Relaxed crystal structures

LiFePdF6 (P-421m), relaxed in r2SCAN+U:
{"group": "P-42_1m", "cell": {"a": 4.744, "c": 9.603}, "sites": [["Fe", "2c", 0, 0.5, 0.0791], ["Pd", "2c", 0, 0.5, 0.4142], ["Li", "2c", 0, 0.5, 0.7406], ["F", "4e", 0.2959, 0.7959, 0.0691], ["F", "4e", 0.3115, 0.8115, 0.4058], ["F", "4e", 0.3037, 0.8037, 0.7789]]}

Li3MnFe2F12 (P21212), relaxed in r2SCAN+U:
{"group": "P2_12_12", "cell": {"a": 4.987, "b": 4.609, "c": 16.839}, "sites": [["Mn", "2a", 0, 0, 0.9628], ["Fe", "2a", 0, 0, 0.2918], ["Fe", "2a", 0, 0, 0.6282], ["Li", "2b", 0, 0.5, 0.1428], ["Li", "2b", 0, 0.5, 0.482], ["Li", "2b", 0, 0.5, 0.8168], ["F", "4c", 0.1523, 0.2383, 0.0403], ["F", "4c", 0.1798, 0.2493, 0.3709], ["F", "4c", 0.179, 0.2498, 0.7073], ["F", "4c", 0.3356, 0.715, 0.1161], ["F", "4c", 0.3255, 0.7182, 0.4521], ["F", "4c", 0.3271, 0.7189, 0.7885]]}
